Relaxed structures: Fm-3m Co2MnGe(110) on Fm-3m Ac(110)

1 cell of Co2MnGe(110) on 1 of Ac(110), with [1-10] along [1-10]; the film is strained by −0.2% and −0.2% in the plane and +0.2% along its normal. The learned potential PET-MAD placed the film on the substrate, for up to three pairs of terminations. DFT then relaxed up to 6 Å on each side of the interface, with the rest of the substrate held and the rest of the film rigid, and the same atoms of each slab alone.

The slab of Fm-3m Ac(110) alone (6 Ac atoms), relaxed in r2SCAN+rVV10:
6
Lattice="4.0002 0 0 0 5.6572 0 0 0 23.04" pbc="T T F"
Ac 2.001 2.843 6.786
Ac 3.991 0.012 8.623
Ac 1.996 2.836 10.562
Ac 0.012 0.007 12.625
Ac 2.03 2.835 14.53
Ac 0.044 0.005 16.54

The strained slab of Fm-3m Co2MnGe(110) alone (12 Co, 6 Ge and 6 Mn atoms), relaxed in r2SCAN+rVV10:
24
Lattice="4.0002 0 0 0 5.6572 0 0 0 24" pbc="T T F"
Co 1.291 0.367 7.01
Ge 3.291 1.725 6.983
Co 1.291 3.082 7.01
Mn 3.291 4.553 6.965
Co 3.291 0.307 9.002
Mn 1.29 1.725 9.003
Co 3.291 3.142 9.002
Ge 1.29 4.553 8.968
Co 1.29 0.306 10.998
Ge 3.291 1.725 10.997
Co 1.29 3.144 10.998
Mn 3.291 4.553 11.001
Co 3.291 0.31 13.005
Mn 1.29 1.725 13.005
Co 3.291 3.139 13.005
Ge 1.29 4.553 13.005
Co 1.29 0.31 15.014
Ge 3.291 1.725 15.014
Co 1.29 3.139 15.014
Mn 3.291 4.553 15.014
Co 3.291 0.31 17.023
Mn 1.29 1.725 17.023
Co 3.291 3.139 17.023
Ge 1.29 4.553 17.023
